Relaxed structures: Fm-3m TiN(100) on Fm-3m KBr(100)

5 cells of TiN(100) on 2 of KBr(100), with [031] along [001]; the film is strained by −2.2% and −2.2% in the plane and +0.9% along its normal. The learned potential PET-MAD placed the film on the substrate, for up to three pairs of terminations. DFT then relaxed up to 6 Å on each side of the interface, with the rest of the substrate held and the rest of the film rigid, and the same atoms of each slab alone.

The interface (12 Br, 12 K, 30 N and 30 Ti atoms), relaxed in r2SCAN+rVV10:
84
Lattice="4.6282 4.6282 0 -4.6282 4.6282 0 0 0 44.8" pbc="T T F"
K -2.313 2.314 7.288
Br 0 4.626 7.271
K -2.313 6.942 7.288
Br 0 9.254 7.271
K -4.617 4.636 10.542
K 0.012 4.636 10.542
Br 2.309 2.313 10.553
Br 2.309 6.941 10.553
Br 0 0 13.823
K -2.314 2.314 13.823
K 2.314 2.314 13.823
Br 0 4.628 13.823
K 0 0 17.096
Br -2.314 2.314 17.096
Br 2.314 2.314 17.096
K 0 4.628 17.096
K -2.305 6.948 20.31
Br 0.007 0.008 20.369
Br -0.007 4.617 20.368
K 2.304 6.934 20.396
Br -2.287 6.957 23.505
K -4.61 4.631 23.613
K -0.03 4.612 23.61
Br 2.267 6.915 23.745
N -0.717 3.2 26.738
N -3.515 4.132 26.713
N 2.977 5.034 26.736
N 0.185 5.962 26.716
N 2.042 2.268 26.819
Ti 2.05 6.897 26.85
Ti -1.665 5.051 26.944
Ti -0.741 7.812 26.94
Ti 0.197 1.352 26.957
Ti 1.13 4.113 26.958
N 0.195 1.34 28.931
N 1.117 4.119 28.931
N -1.656 5.045 28.924
N 2.045 6.896 28.891
N -0.732 7.824 28.923
Ti 2.047 2.267 28.981
Ti -0.741 3.192 28.958
Ti -3.506 4.109 28.951
Ti 2.969 5.053 28.958
Ti 0.202 5.974 28.952
Ti 0.19 1.342 31.021
Ti 1.121 4.122 31.021
Ti -1.659 5.042 31.019
Ti 2.045 6.897 31.009
Ti -0.729 7.82 31.018
N 2.045 2.268 31.101
N -0.732 3.193 31.09
N -3.509 4.119 31.087
N 2.971 5.045 31.09
N 0.194 5.97 31.088
N 0.195 1.341 33.181
Ti 2.045 2.269 33.214
Ti -0.732 3.194 33.214
Ti -3.508 4.12 33.214
N 1.121 4.118 33.181
N -1.656 5.044 33.181
Ti 2.971 5.046 33.214
Ti 0.194 5.971 33.214
N 2.046 6.895 33.181
N -0.731 7.821 33.181
Ti 0.192 1.341 35.304
N 2.045 2.266 35.327
N -0.732 3.192 35.327
N -3.509 4.117 35.327
Ti 1.117 4.118 35.304
Ti -1.66 5.043 35.304
N 2.97 5.043 35.327
N 0.193 5.968 35.327
Ti 2.043 6.895 35.304
Ti -0.734 7.82 35.304
Ti 2.044 2.267 37.329
Ti -0.733 3.192 37.329
Ti -3.51 4.118 37.329
Ti 2.97 5.043 37.329
Ti 0.193 5.969 37.329
N 0.193 1.342 37.538
N 1.119 4.119 37.538
N -1.658 5.045 37.538
N 2.045 6.896 37.538
N -0.732 7.822 37.538

The strained slab of Fm-3m TiN(100) alone (30 N and 30 Ti atoms), relaxed in r2SCAN+rVV10:
60
Lattice="4.6282 4.6282 0 -4.6282 4.6282 0 0 0 24" pbc="T T F"
N 2.041 2.268 6.611
N -0.736 3.193 6.611
N -3.513 4.119 6.611
N 2.966 5.045 6.611
N 0.19 5.97 6.611
Ti 0.19 1.342 6.806
Ti 1.115 4.119 6.806
Ti -1.662 5.045 6.806
Ti 2.041 6.896 6.806
Ti -0.736 7.822 6.805
N 0.19 1.342 8.788
Ti 2.041 2.268 8.836
Ti -0.736 3.193 8.835
Ti -3.513 4.119 8.835
N 1.116 4.119 8.788
N -1.661 5.045 8.788
Ti 2.967 5.045 8.835
Ti 0.19 5.97 8.835
N 2.041 6.896 8.788
N -0.736 7.822 8.788
Ti 0.191 1.342 10.884
Ti 1.116 4.119 10.884
Ti -1.661 5.045 10.884
Ti 2.042 6.896 10.884
Ti -0.735 7.821 10.883
N 2.042 2.268 10.964
N -0.735 3.193 10.964
N -3.512 4.119 10.964
N 2.967 5.045 10.964
N 0.19 5.97 10.964
N 0.191 1.341 13.052
Ti 2.041 2.269 13.085
Ti -0.736 3.194 13.085
Ti -3.513 4.12 13.085
N 1.117 4.118 13.052
N -1.66 5.044 13.052
Ti 2.967 5.046 13.085
Ti 0.19 5.971 13.085
N 2.042 6.895 13.052
N -0.735 7.821 13.052
Ti 0.188 1.341 15.175
N 2.041 2.266 15.198
N -0.736 3.192 15.198
N -3.513 4.117 15.198
Ti 1.113 4.118 15.175
Ti -1.664 5.043 15.175
N 2.966 5.043 15.198
N 0.189 5.968 15.198
Ti 2.039 6.895 15.175
Ti -0.738 7.82 15.175
Ti 2.04 2.267 17.201
Ti -0.737 3.192 17.201
Ti -3.514 4.118 17.201
Ti 2.966 5.043 17.201
Ti 0.189 5.969 17.201
N 0.189 1.342 17.409
N 1.115 4.119 17.409
N -1.662 5.045 17.409
N 2.041 6.896 17.409
N -0.736 7.821 17.409
